Relaxed structures: P63mc MoN(10-10) on F-43m CdS(100)

1 cell of MoN(10-10) on 2 of CdS(100), with [1-210] along [001]; the film is strained by +4.0% and +2.2% in the plane and −2.3% along its normal. The learned potential PET-MAD placed the film on the substrate, for up to three pairs of terminations. DFT then relaxed up to 6 Å on each side of the interface, with the rest of the substrate held and the rest of the film rigid, and the same atoms of each slab alone.

The interface (16 Cd, 24 Mo, 24 N and 16 S atoms), relaxed in r2SCAN+rVV10:
80
Lattice="4.1451 4.1451 0 -4.1451 4.1451 0 0 0 51.2" pbc="T T F"
S 1.972 4.136 6.802
Cd 2.101 5.748 8.548
Cd 2.097 2.537 8.56
S 0.008 2.068 9.963
S 0.016 6.221 9.96
Cd -4.126 4.144 11.437
Cd -0.021 4.146 11.431
S -2.072 4.145 12.89
S 2.072 4.145 12.89
Cd -2.072 2.072 14.355
Cd 2.073 2.073 14.355
S 0 2.072 15.82
S 0 6.218 15.82
Cd 0 0 17.286
Cd 0 4.145 17.286
S -2.072 4.145 18.752
S 2.072 4.145 18.752
Cd -2.072 2.072 20.217
Cd 2.072 2.072 20.217
S 0 2.072 21.683
S 0 6.218 21.683
Cd 0 0 23.148
Cd 0 4.145 23.148
S -2.072 4.145 24.614
S 2.072 4.145 24.614
Cd -2.011 6.183 26.074
Cd 2.008 6.252 26.07
S -0.003 2.078 27.432
S 0 6.226 27.622
Cd 0.344 4.046 28.979
Cd 3.789 4.259 28.985
S -2.079 4.172 29.823
N 1.007 3.205 31.024
N 3.119 5.129 31.023
Mo 1.1 1.171 31.805
Mo -1.114 3.02 31.8
Mo 2.947 3.086 31.864
Mo 1.184 5.252 31.863
N -0.973 5.159 32.412
N 0.956 7.323 32.409
N -0.005 2.092 33.364
N 2.057 4.175 33.379
Mo -2.031 2.114 34.078
Mo 2.033 2.097 34.079
Mo -4.119 4.137 34.135
Mo -0.068 4.173 34.134
N -2.088 4.172 34.94
N -0.004 6.236 34.924
N -1.126 1.147 35.779
N 1.105 3.051 35.779
Mo 0.927 0.96 36.578
Mo -0.939 3.231 36.582
Mo 3.206 3.228 36.564
Mo 0.93 5.106 36.568
N -3.052 3.052 37.369
N -1.127 5.294 37.359
N -0.017 2.093 38.22
N 2.057 4.172 38.205
Mo 0.006 4.182 38.887
Mo 4.099 4.165 38.889
Mo 2.072 2.104 39.112
Mo 2.022 6.232 39.111
N -2.09 4.167 39.8
N -0.023 6.243 39.812
N 0.95 3.2 40.66
N 3.151 5.136 40.659
Mo 1.072 1.154 41.43
Mo -1.111 3.037 41.432
Mo 2.995 3.08 41.439
Mo 1.11 5.258 41.44
N -3.187 3.189 42.176
N -1.002 5.145 42.178
N -0.024 2.094 43.328
N 2.05 4.169 43.327
Mo -2.144 2.148 43.669
Mo -2.045 6.187 43.666
Mo -4.043 4.046 43.771
Mo -0.146 4.289 43.772
N -2.094 4.167 44.448
N -0.023 6.237 44.449

The strained slab of P63mc MoN(10-10) alone (24 Mo and 24 N atoms), relaxed in r2SCAN+rVV10:
48
Lattice="4.1451 4.1451 0 -4.1451 4.1451 0 0 0 26.88" pbc="T T F"
N -1.024 1.043 6.786
N 0.997 3.166 6.786
Mo 1.025 1.222 7.515
Mo -1.057 2.988 7.518
Mo 2.944 3.136 7.521
Mo 1.173 5.214 7.519
N -3.165 3.183 7.907
N -1.008 5.17 7.905
N -0.015 2.102 9.053
N 2.056 4.176 9.056
Mo -2.085 2.103 9.741
Mo 2.052 2.1 9.742
Mo -4.127 4.149 9.787
Mo -0.046 4.204 9.786
N -2.087 4.174 10.575
N -0.014 6.249 10.566
N -1.131 1.152 11.419
N 1.099 3.061 11.418
Mo 0.923 0.968 12.227
Mo -0.943 3.239 12.231
Mo 3.201 3.236 12.213
Mo 0.925 5.114 12.217
N -3.057 3.06 13.018
N -1.131 5.302 13.008
N -0.022 2.101 13.869
N 2.052 4.18 13.854
Mo 0.001 4.19 14.535
Mo 4.095 4.173 14.538
Mo 2.068 2.112 14.76
Mo 2.018 6.241 14.76
N -2.095 4.176 15.449
N -0.027 6.252 15.46
N -0.999 0.999 16.308
N 0.945 3.208 16.308
Mo 1.068 1.162 17.079
Mo -1.116 3.045 17.081
Mo 2.99 3.088 17.088
Mo 1.105 5.266 17.089
N -3.192 3.197 17.825
N -1.006 5.153 17.827
N -0.029 2.102 18.976
N 2.046 4.177 18.976
Mo -2.149 2.156 19.318
Mo -2.049 6.195 19.315
Mo -4.048 4.054 19.419
Mo -0.15 4.297 19.421
N -2.099 4.175 20.097
N -0.027 6.245 20.098

The interface (16 Cd, 24 Mo, 24 N and 16 S atoms), relaxed in r2SCAN+rVV10:
80
Lattice="4.1451 4.1451 0 -4.1451 4.1451 0 0 0 51.2" pbc="T T F"
S 1.972 4.136 6.776
Cd 2.097 2.537 8.534
Cd 2.101 5.748 8.523
S 0.008 2.068 9.937
S 0.016 6.221 9.934
Cd -4.126 4.144 11.411
Cd -0.021 4.146 11.406
S -2.072 4.145 12.864
S 2.072 4.145 12.864
Cd -2.072 2.072 14.329
Cd 2.073 2.073 14.329
S 0 2.072 15.795
S 0 6.218 15.795
Cd 0 0 17.26
Cd 0 4.145 17.26
S -2.072 4.145 18.726
S 2.072 4.145 18.726
Cd -2.072 2.072 20.191
Cd 2.072 2.072 20.191
S 0 2.072 21.657
S 0 6.218 21.657
Cd 0 0 23.122
Cd 0 4.145 23.122
S -2.072 4.145 24.588
S 2.072 4.145 24.588
Cd -1.997 2.091 25.994
Cd 2.019 2.06 26.092
S 0.077 6.18 27.419
S -0.063 1.968 27.578
Cd 0.183 4.098 28.878
Cd -0.015 7.99 29.194
S -2.109 5.271 29.88
N 0.873 4.249 31.044
N -1.16 2.141 31.133
Mo 0.957 2.287 31.803
Mo 1.138 6.404 31.781
Mo -1.157 4.195 31.861
Mo 2.928 4.221 31.864
N -3.291 4.27 32.455
N -1.113 6.302 32.476
N -0.121 3.096 33.442
N 1.784 5.303 33.415
Mo -0.22 0.997 34.147
Mo -2.185 3.195 34.099
Mo 1.94 3.207 34.083
Mo -0.263 5.193 34.171
N -0.106 7.241 34.948
N -2.346 5.335 34.952
N -1.207 2.174 35.805
N 0.894 4.24 35.797
Mo 2.936 4.245 36.485
Mo -1.158 4.263 36.483
Mo 0.909 2.185 36.708
Mo 0.858 6.313 36.708
N -3.25 4.243 37.377
N -1.183 6.327 37.393
N -0.217 3.301 38.236
N 2.003 5.205 38.231
Mo -0.031 1.236 39.014
Mo -2.307 3.115 39.017
Mo 1.836 3.113 39.027
Mo -0.03 5.385 39.031
N -2.136 5.21 39.823
N -0.214 7.439 39.82
N -1.152 2.144 40.677
N 0.869 4.27 40.682
Mo 0.93 2.215 41.427
Mo 0.945 6.353 41.425
Mo -1.178 4.167 41.514
Mo 2.898 4.245 41.514
N -3.275 4.268 42.196
N -1.151 6.289 42.196
N -0.119 3.177 43.316
N 1.899 5.306 43.316
Mo -0.117 0.974 43.74
Mo 2.067 3.175 43.728
Mo -2.246 3.343 43.732
Mo -0.298 5.308 43.741
N -2.268 5.323 44.461
N -0.101 7.298 44.461

The strained slab of P63mc MoN(10-10) alone (24 Mo and 24 N atoms), relaxed in r2SCAN+rVV10:
48
Lattice="4.1451 4.1451 0 -4.1451 4.1451 0 0 0 26.88" pbc="T T F"
N -1.158 2.115 6.798
N 0.854 4.248 6.797
Mo 0.883 2.323 7.504
Mo -1.167 4.122 7.542
Mo 2.862 4.242 7.545
Mo 1.064 6.296 7.505
N -3.292 4.266 7.914
N -1.142 6.261 7.903
N -0.144 3.12 9.068
N 1.861 5.265 9.069
Mo -0.186 1.039 9.781
Mo -2.224 3.191 9.774
Mo 1.928 3.178 9.766
Mo -0.224 5.219 9.774
N -2.303 5.304 10.581
N -0.11 7.242 10.579
N -1.191 2.162 11.426
N 0.899 4.214 11.408
Mo -1.146 4.249 12.119
Mo 2.947 4.231 12.122
Mo 0.92 2.17 12.345
Mo 0.87 6.299 12.344
N -3.238 4.228 13.014
N -1.172 6.312 13.03
N -0.206 3.287 13.872
N 2.014 5.19 13.868
Mo -0.019 1.222 14.65
Mo -2.295 3.1 14.654
Mo 1.848 3.099 14.664
Mo -0.019 5.37 14.668
N -2.125 5.195 15.459
N -0.202 7.424 15.457
N -1.14 2.13 16.313
N 0.88 4.256 16.319
Mo 0.942 2.2 17.063
Mo 0.957 6.338 17.062
Mo -1.166 4.153 17.151
Mo 2.91 4.23 17.15
N -3.263 4.254 17.832
N -1.14 6.274 17.832
N -0.108 3.162 18.952
N 1.911 5.292 18.952
Mo -0.105 0.96 19.376
Mo 2.078 3.161 19.364
Mo -2.234 3.329 19.369
Mo -0.287 5.293 19.377
N -2.257 5.308 20.097
N -0.089 7.284 20.097

The interface (16 Cd, 24 Mo, 24 N and 16 S atoms), relaxed in r2SCAN+rVV10:
80
Lattice="4.1451 4.1451 0 -4.1451 4.1451 0 0 0 50.4" pbc="T T F"
Cd 0.002 8.282 7.343
S -1.817 4.143 7.544
S 1.823 4.144 7.547
Cd -2.072 2.071 9.037
Cd -2.072 6.214 9.035
S 0.001 2.061 10.52
S 0 6.23 10.52
Cd 0 0 11.97
Cd 0 4.145 11.97
S -2.072 4.145 13.435
S 2.072 4.145 13.435
Cd -2.072 2.072 14.901
Cd 2.073 2.073 14.901
S 0 2.072 16.366
S 0 6.218 16.366
Cd 0 0 17.832
Cd 0 4.145 17.832
S -2.072 4.145 19.297
S 2.072 4.145 19.297
Cd -2.072 2.072 20.763
Cd 2.072 2.072 20.763
S 0 2.072 22.228
S 0 6.218 22.228
Cd 0 0 23.694
Cd 0 4.145 23.694
S 2.046 4.347 25.12
S -2.014 3.949 25.198
Cd 1.944 2.12 26.172
Cd 1.945 5.548 27.415
Cd -0.703 3.954 27.581
S -0.372 6.543 27.948
S 0.288 1.478 27.988
N -0.33 3.93 29.781
N 1.898 5.851 29.752
Mo -0.214 1.91 30.463
Mo -2.338 3.731 30.506
Mo 1.706 3.854 30.504
Mo -0.124 5.962 30.451
N 3.848 3.915 30.964
N -2.261 5.886 30.952
N -1.309 2.824 32.021
N 0.79 4.878 32.018
Mo 0.761 2.794 32.708
Mo -1.285 4.935 32.747
Mo 2.893 4.889 32.748
Mo 0.751 6.935 32.709
N -3.355 4.881 33.542
N -1.303 6.971 33.55
N -0.169 3.779 34.395
N 1.742 6.006 34.396
Mo -0.349 1.69 35.192
Mo -2.227 3.966 35.188
Mo 1.921 3.967 35.206
Mo -0.35 5.833 35.202
N 1.742 1.854 35.993
N -0.161 7.924 35.983
N -1.283 2.817 36.829
N 0.783 4.888 36.844
Mo -1.29 4.86 37.513
Mo 2.873 4.912 37.511
Mo 0.778 2.783 37.735
Mo 0.794 6.978 37.736
N -3.357 4.883 38.436
N -1.288 6.96 38.424
N -0.319 3.912 39.283
N 1.891 5.855 39.284
Mo -0.197 1.87 40.064
Mo -2.375 3.755 40.063
Mo 1.727 3.794 40.056
Mo -0.156 5.978 40.054
N 3.835 3.904 40.802
N -2.266 5.864 40.8
N -1.286 2.811 41.951
N 0.784 4.882 41.952
Mo 0.838 2.761 42.293
Mo 0.732 7.006 42.29
Mo 2.979 4.76 42.396
Mo -1.409 5.008 42.395
N -3.363 4.883 43.073
N -1.288 6.957 43.072
